Relaxed structures from a DFT study of an O vacancy near the interface of amorphous HfO2 on amorphous InGa3Zn2O8

They can include metastable forms and reference structures, such as a clean host or a free molecule. Learned potentials proposed many of the starting structures, and made any amorphous part.

A reaction's end (Ga30HHf40In10O159Zn20, charge +1), relaxed in HSE06:
260
Lattice="11 0 0 0 11 0 0 0 25.96" pbc="T T T"
Ga 0.83 4.867 0.192
O 0.626 1.352 0.384
Ga 1.801 9.361 0.558
O 4.496 5.754 0.687
O 4.284 10.996 0.659
O 0.55 8.033 0.796
O 10.244 5.849 0.949
O 3.449 8.466 0.893
Zn 4.753 1.895 1.011
In 9.742 2.44 1.112
O 7.675 9.979 1.304
Zn 7.272 0.863 1.711
O 1.812 5.508 1.67
O 7.169 5.86 1.702
Zn 7.063 7.973 1.787
In 9.751 9.831 1.846
O 1.002 10.36 1.936
Ga 1.386 1.285 2.143
O 6.216 2.61 2.148
Zn 5.726 4.57 2.12
Ga 4.487 9.776 2.093
O 3.135 2.025 2.189
Ga 0.497 6.774 2.266
O 9.02 7.805 2.328
O 0.574 3.021 2.403
In 3.454 6.771 2.433
O 9.324 0.866 2.486
O 8.879 3.72 2.546
Ga 8.884 5.601 2.527
Zn 2.607 3.844 2.698
O 5.203 8.075 2.855
O 5.75 0.048 2.995
O 1.707 7.852 3.137
O 4.219 4.922 3.349
O 10.581 5.787 3.545
O 3.31 10.168 3.453
Zn 7.562 2.845 3.64
Zn 4.026 1 3.711
Ga 1.485 9.651 3.729
Ga 0.159 4.067 3.899
O 10.279 9.638 3.985
O 1.155 0.738 4.08
O 8.17 6.052 4.279
In 10.074 0.784 4.52
In 9.036 7.951 4.489
Ga 6.728 10.636 4.472
O 1.896 4.281 4.56
Ga 5.427 7.862 4.709
O 7.08 8.87 4.664
O 3.469 6.902 4.875
O 8.008 0.95 4.95
O 10.236 2.955 5.035
O 6.581 3.571 5.076
Ga 3.461 5.059 5.155
O 3.676 1.93 5.295
Ga 7.213 5.187 5.544
O 1.603 9.295 5.586
O 5.893 6.428 5.717
O 5.867 0.2 5.995
In 1.901 1.2 6.029
Ga 2.756 8.021 6.128
Zn 5.06 2.89 6.167
O 4.569 8.674 6.344
O 9.719 7.88 6.446
O 10.794 0.301 6.567
Zn 0.005 9.296 6.693
Ga 7.434 1.064 6.777
Ga 10.452 3.376 6.806
O 4.072 4.52 6.827
Ga 4.741 10.347 7.134
O 1.053 2.608 7.309
O 10.543 5.122 7.286
O 7.947 5.168 7.259
Zn 5.659 7.215 7.42
O 3.027 10.972 7.402
O 6.315 2.301 7.568
O 9.091 2.304 7.573
Ga 9.126 6.588 7.612
O 2.054 7.414 7.712
O 8.298 10.733 7.803
Ga 9.902 0.627 8.204
O 7.401 7.619 8.249
Zn 0.934 5.876 8.259
O 5.774 10.363 8.638
In 7.693 3.584 8.658
O 0.413 9.777 8.67
Ga 4.218 4.649 8.763
O 4.552 6.629 8.897
Ga 7.455 9.383 8.88
Ga 2.204 10.305 8.913
Zn 1.791 2.618 9.01
Zn 5.466 1.527 9.191
O 3.778 2.86 9.158
O 10.197 6.872 9.206
Ga 2.855 7.367 9.454
O 6.028 4.61 9.567
O 2.371 5.443 9.587
O 3.462 9.151 9.604
O 1.962 0.751 9.977
O 9.9 0.963 10.035
Ga 10.731 8.657 10.013
O 7.195 2.015 10.068
O 8.96 9.28 10.149
In 6.328 6.62 10.199
O 8.877 4.138 10.434
O 6.444 8.808 10.511
O 1.34 7.806 10.613
O 1.099 3.118 10.733
Ga 9.561 5.849 10.673
Ga 4.882 9.872 10.675
O 4.838 0.697 10.796
Ga 8.31 0.905 11.022
Zn 0.483 0.416 11.125
In 3.308 1.971 11.219
O 8.149 6.821 11.198
Ga 1.828 4.764 11.364
Zn 7.221 3.448 11.508
O 3.514 3.999 11.692
O 10.997 5.321 11.673
Ga 7.974 8.755 11.711
O 5.084 6.666 11.873
O 0.106 9.583 11.879
In 10.259 3.134 11.998
O 7.736 10.64 12.227
O 4.552 9.381 12.402
O 8.319 2.082 12.503
Ga 4.691 5.055 12.521
Ga 1.132 8.018 12.506
O 10.929 1.266 12.789
O 2.134 6.316 12.846
O 2.754 0.928 12.923
O 6.208 4.104 12.912
Zn 5.697 8.046 13.196
O 1.273 3.688 13.307
O 10.591 7.374 13.413
O 7.613 8.201 13.419
Zn 10.369 10.397 13.47
Zn 3.429 10.212 13.603
O 9.713 4.205 13.772
Hf 0.288 5.504 13.846
Hf 7.404 0.759 14.08
Hf 1.471 1.901 14.09
O 2.098 8.609 14.084
O 4.349 5.224 14.388
Zn 8.861 7.278 14.555
O 5.686 2.005 14.689
Hf 3.19 6.901 14.719
O 8.929 10.643 14.748
Hf 5.847 4.003 14.959
O 4.93 7.916 14.984
O 0.574 10.895 15.088
O 8.405 2.089 15.338
O 6.119 10.601 15.277
O 1.691 5.637 15.375
O 2.91 2.332 15.517
O 7.461 5.031 15.459
O 3.336 10.525 15.523
O 0.165 2.362 15.645
O 10.126 5.898 15.61
Hf 9.306 3.952 15.782
Hf 9.915 0.835 16.106
Hf 4.584 0.973 16.089
Hf 1.592 9.476 16.154
O 7.855 7.645 16.276
Hf 6.139 8.853 16.448
O 2.688 7.667 16.618
O 10.981 8.114 16.691
O 5.53 4.048 16.972
Hf 1.823 3.028 17.141
O 0.013 4.14 17.125
Hf 0.709 6.221 17.067
Hf 7.031 5.754 17.482
O 10.142 10.387 17.505
O 5.956 1.212 17.582
O 8.503 4.323 17.636
O 5.459 7.174 17.576
Hf 9.158 8.493 17.753
O 7.517 9.709 17.836
O 9.523 1.849 17.882
O 3.551 1.98 17.894
O 4.961 9.698 17.944
O 2.196 10.121 17.881
O 2.212 4.855 18.028
O 1.077 1.741 18.459
Hf 3.698 8.053 18.46
Hf 5.369 2.889 18.69
O 8.27 6.853 18.698
Hf 10.038 3.662 18.915
O 10.766 5.805 18.915
O 1.677 7.543 19.008
H 6.324 4.765 19.106
Hf 6.419 10.95 19.199
Hf 10.098 0.426 19.25
Hf 2.704 0.538 19.289
O 10.138 8.488 19.535
O 3.834 6.417 19.735
O 6.961 2.165 19.756
Hf 1.746 5.645 19.916
O 4.659 0.967 19.971
O 3.275 9.434 20.092
O 8.363 10.823 20.088
O 8.825 4.537 20.24
O 0.825 10.836 20.181
O 0.715 3.908 20.287
O 4.505 3.569 20.413
Hf 9.449 6.514 20.439
O 9.908 2.083 20.451
Hf 0.975 8.807 20.526
O 6.152 9.792 20.931
O 2.414 1.751 21.05
Hf 7.576 3.3 21.303
O 0.388 6.839 21.272
O 8.073 7.727 21.317
Hf 4.594 5.406 21.379
Hf 0.577 2.314 21.539
O 6.59 4.988 21.845
O 2.552 5.56 21.784
Hf 8.117 9.666 21.803
Hf 4.369 9.114 21.867
O 10.283 9.536 21.92
Hf 4.245 2.045 21.964
O 5.268 7.25 22.047
O 2.278 8.459 22.151
O 9.095 5.708 22.447
O 4.218 0.026 22.515
O 6.228 2.186 22.514
O 8.677 2.844 22.934
O 4.19 3.983 22.926
Hf 7.237 6.714 22.93
O 0.444 3.492 23.129
Hf 1.582 6.806 23.098
O 0.455 0.95 23.217
O 7.21 8.732 23.474
O 8.677 10.775 23.499
Hf 10.662 10.182 23.749
Hf 9.631 4.404 23.879
O 3.145 1.741 24.025
O 0.279 8.225 23.959
O 4.272 8.977 24.01
Hf 7.094 2.224 24.428
O 5.78 5.976 24.423
O 3.098 6.387 24.371
O 0.284 5.815 24.518
Hf 3.908 10.906 24.568
O 6.071 0.331 24.687
Hf 1.253 2.207 24.672
O 8.47 6.587 24.705
Hf 4.115 4.499 24.84
O 7.995 3.964 25.04
O 1.915 10.303 24.962
Hf 7.489 9.969 25.147
Hf 4.626 7.487 25.326
O 5.398 3.017 25.414
Hf 10.164 7.383 25.413
O 10.645 3.511 25.532
O 2.3 3.849 25.48
O 9.596 9.434 25.523
Zn 7.179 5.525 25.794
O 8.209 1.321 25.893
O 6.295 8.378 25.947

A reaction's end (Ga30HHf40In10O159Zn20, charge +1), relaxed in HSE06:
260
Lattice="11 0 0 0 11 0 0 0 25.96" pbc="T T T"
Ga 0.835 4.851 0.225
O 0.647 1.337 0.347
Ga 1.826 9.35 0.549
O 4.308 0.019 0.634
O 4.415 5.846 0.568
O 0.637 7.962 0.745
O 3.495 8.504 0.837
O 10.266 5.828 0.935
Zn 4.822 1.916 1.067
In 9.753 2.423 1.109
O 7.696 9.979 1.299
O 1.843 5.475 1.677
Zn 7.31 0.839 1.775
O 7.127 5.791 1.782
Zn 7.059 7.939 1.808
In 9.761 9.826 1.864
O 1.002 10.34 1.904
Ga 1.407 1.269 2.134
Ga 4.503 9.767 2.076
O 3.156 2.014 2.163
O 6.329 2.497 2.19
Ga 0.558 6.761 2.274
O 9.028 7.779 2.267
O 0.588 3.007 2.366
In 3.518 6.728 2.409
O 9.343 0.869 2.505
O 8.933 3.73 2.536
Ga 8.909 5.617 2.52
Zn 2.633 3.811 2.719
Zn 6.01 4.369 2.729
O 5.215 8.055 2.835
O 5.75 10.987 2.998
O 1.781 7.852 3.086
O 4.23 4.894 3.356
O 3.314 10.166 3.416
O 10.614 5.793 3.53
Zn 4.059 0.979 3.694
Ga 1.516 9.631 3.72
Zn 7.892 2.695 3.799
Ga 0.147 4.047 3.874
O 10.318 9.598 3.961
O 1.188 0.731 4.053
O 8.218 6.058 4.276
In 9.062 7.946 4.497
Ga 6.736 10.618 4.483
In 10.127 0.716 4.563
O 1.882 4.237 4.556
O 7.102 8.852 4.635
Ga 5.436 7.862 4.706
O 6.547 3.692 4.793
O 3.466 6.87 4.878
O 8.029 0.954 4.954
O 10.16 2.954 4.999
O 3.736 1.957 5.245
Ga 3.439 5.032 5.168
Ga 7.241 5.207 5.532
O 1.61 9.262 5.571
O 5.911 6.43 5.709
O 5.907 0.166 6.025
In 1.962 1.229 6.005
Zn 5.136 2.914 6.093
Ga 2.766 7.999 6.129
O 4.579 8.656 6.348
O 9.711 7.885 6.468
O 10.833 0.295 6.58
Zn 0.024 9.281 6.703
Ga 7.465 1.032 6.814
Ga 10.453 3.357 6.784
O 4.114 4.496 6.827
O 10.517 5.119 7.244
Ga 4.754 10.325 7.15
O 1.1 2.665 7.251
O 7.918 5.145 7.254
Zn 5.652 7.186 7.425
O 3.046 10.978 7.395
O 6.347 2.33 7.516
O 9.122 2.279 7.593
Ga 9.124 6.566 7.612
O 2.057 7.405 7.721
O 8.322 10.706 7.834
Ga 9.936 0.595 8.238
Zn 0.944 5.847 8.18
O 7.381 7.583 8.296
In 7.722 3.569 8.664
O 0.404 9.774 8.681
O 5.773 10.364 8.679
Ga 4.235 4.604 8.76
O 4.563 6.576 8.924
Ga 7.465 9.358 8.899
Ga 2.205 10.281 8.886
Zn 1.787 2.535 8.974
Zn 5.462 1.499 9.174
O 3.79 2.816 9.182
O 10.205 6.836 9.214
O 2.362 5.405 9.545
Ga 2.855 7.342 9.459
O 3.471 9.128 9.584
O 6.048 4.542 9.691
O 1.985 0.711 9.987
O 7.185 1.983 10.043
Ga 10.736 8.62 9.999
O 9.899 0.969 10.083
In 6.332 6.593 10.219
O 8.964 9.224 10.153
O 8.867 4.11 10.506
O 1.35 7.798 10.642
O 6.445 8.798 10.57
O 1.064 3.047 10.702
Ga 9.57 5.832 10.676
Ga 4.872 9.862 10.66
O 4.901 0.689 10.874
Ga 8.282 0.902 11.021
Zn 0.502 0.406 11.146
In 3.325 1.941 11.21
Ga 1.795 4.688 11.229
O 8.155 6.78 11.262
Zn 7.079 3.471 11.469
O 3.453 3.982 11.733
O 0.045 5.304 11.656
Ga 7.992 8.687 11.718
O 5.102 6.606 11.927
O 0.076 9.585 11.9
In 10.214 3.116 11.955
O 7.99 10.587 12.296
O 4.476 9.334 12.382
O 8.116 2.071 12.539
Ga 1.082 8.041 12.519
Ga 4.621 5.027 12.582
O 10.806 1.26 12.807
O 2.662 0.913 12.893
O 2.142 6.369 12.927
O 6.116 4.028 13.023
Zn 5.661 8.037 13.171
Zn 9.953 10.453 13.227
O 1.231 3.634 13.33
O 10.553 7.322 13.38
O 7.571 8.208 13.459
Zn 3.35 10.209 13.535
O 9.681 4.217 13.746
Hf 0.317 5.465 13.804
Hf 7.347 0.877 14.104
Hf 1.387 1.84 14.095
O 1.994 8.631 14.143
O 4.301 5.21 14.486
Zn 8.87 7.247 14.479
Hf 3.136 6.91 14.722
O 8.823 10.7 14.815
O 5.614 2.036 14.865
Hf 5.803 4.022 15.027
O 4.898 7.912 14.988
O 6.03 10.611 15.197
O 0.505 10.988 15.164
O 8.329 2.149 15.371
O 7.431 5.083 15.408
O 1.678 5.601 15.389
O 3.219 10.515 15.455
O 2.809 2.267 15.561
O 0.046 2.438 15.626
O 10.13 5.903 15.591
Hf 9.32 3.964 15.744
Hf 9.858 0.861 16.109
Hf 1.498 9.511 16.083
Hf 4.533 0.826 16.153
O 7.855 7.653 16.268
Hf 6.126 8.907 16.345
O 2.589 7.67 16.618
O 10.916 8.134 16.709
Hf 0.669 6.241 17.022
Hf 1.759 3.021 17.13
O 10.993 4.161 17.156
O 5.652 4.292 17.281
Hf 7.114 5.938 17.324
O 10.097 10.429 17.538
O 5.998 1.221 17.587
O 8.488 4.44 17.591
O 5.445 7.324 17.61
O 4.822 9.893 17.618
Hf 9.139 8.551 17.789
O 9.496 1.906 17.902
O 3.54 1.972 17.907
O 7.446 9.725 17.856
O 2.219 10.047 17.879
O 2.213 4.848 18.031
Hf 3.624 8.312 18.33
O 1.06 1.668 18.426
Hf 5.314 2.789 18.689
O 8.235 6.907 18.702
H 4.294 5.803 18.833
Hf 9.959 3.715 18.906
O 10.747 5.863 18.901
O 1.751 7.585 19.11
Hf 10.169 0.505 19.248
Hf 6.538 0.035 19.25
Hf 2.715 0.528 19.311
O 3.947 6.298 19.587
O 10.122 8.501 19.552
O 6.984 2.183 19.75
Hf 1.689 5.641 19.883
O 4.686 1.013 19.966
O 3.417 9.512 20.049
O 8.438 10.857 20.097
O 0.65 3.933 20.246
O 8.7 4.585 20.18
O 0.87 10.848 20.203
O 4.672 3.685 20.394
O 9.885 2.135 20.479
Hf 9.429 6.526 20.452
Hf 0.923 8.812 20.578
O 6.212 9.855 20.937
O 2.438 1.848 20.998
O 0.359 6.839 21.283
O 8.083 7.739 21.323
Hf 7.601 3.285 21.359
Hf 4.606 5.384 21.548
Hf 0.578 2.358 21.558
O 2.56 5.615 21.693
Hf 8.175 9.676 21.831
O 6.616 4.992 21.86
Hf 4.414 9.144 21.867
O 10.328 9.533 21.939
Hf 4.245 2.046 22.009
O 5.274 7.272 21.998
O 2.305 8.469 22.1
O 9.106 5.689 22.416
O 4.226 0.058 22.494
O 6.232 2.203 22.512
O 8.68 2.871 22.985
O 4.172 3.981 22.957
Hf 7.29 6.711 22.968
O 0.456 3.537 23.115
Hf 1.58 6.812 23.097
O 0.473 0.973 23.186
O 7.288 8.721 23.489
O 8.732 10.778 23.499
Hf 10.723 10.188 23.791
O 3.151 1.742 23.984
Hf 9.607 4.457 23.957
O 0.295 8.218 23.952
O 4.299 9.016 23.971
O 3.163 6.404 24.237
O 5.829 5.976 24.393
Hf 7.1 2.215 24.465
O 0.308 5.816 24.52
O 6.082 0.323 24.642
Hf 3.916 10.919 24.583
Hf 1.259 2.227 24.665
O 8.524 6.453 24.707
Hf 4.126 4.529 24.928
O 1.904 10.289 24.926
O 8.006 3.928 25.123
Hf 7.526 10.006 25.174
Hf 4.662 7.517 25.299
O 5.403 3.02 25.41
Hf 10.181 7.379 25.442
O 10.661 3.497 25.519
O 2.306 3.857 25.467
O 9.635 9.423 25.518
O 8.232 1.252 25.85
Zn 7.116 5.453 25.883
O 6.347 8.366 25.925
